Relaxed structures from a DFT study of gaseous MnBr2; name: manganese dibromide

They can include metastable forms and fragments. An ion may have rearranged or come apart. Learned potentials proposed many of the starting structures.

The neutral form of MnBr2 (2 Br and 1 Mn atoms, sextet), relaxed in ωB97X-D3(BJ):
3
pbc="F F F"
Mn 0 0 0
Br 2.174 -0.196 0.797
Br -2.174 0.196 -0.797

The cation of MnBr2 (2 Br and 1 Mn atoms, charge +1, quintet), relaxed in ωB97X-D3(BJ):
3
pbc="F F F"
Mn 0.248 -0.764 -0.846
Br 1.303 0.256 0.956
Br -1.551 0.507 -0.11

The anion of MnBr2 (2 Br and 1 Mn atoms, charge -1, quintet), relaxed in ωB97X-D3(BJ):
3
pbc="F F F"
Mn 0 0 0.001
Br -1.435 -1.288 -1.385
Br 1.436 1.289 1.384
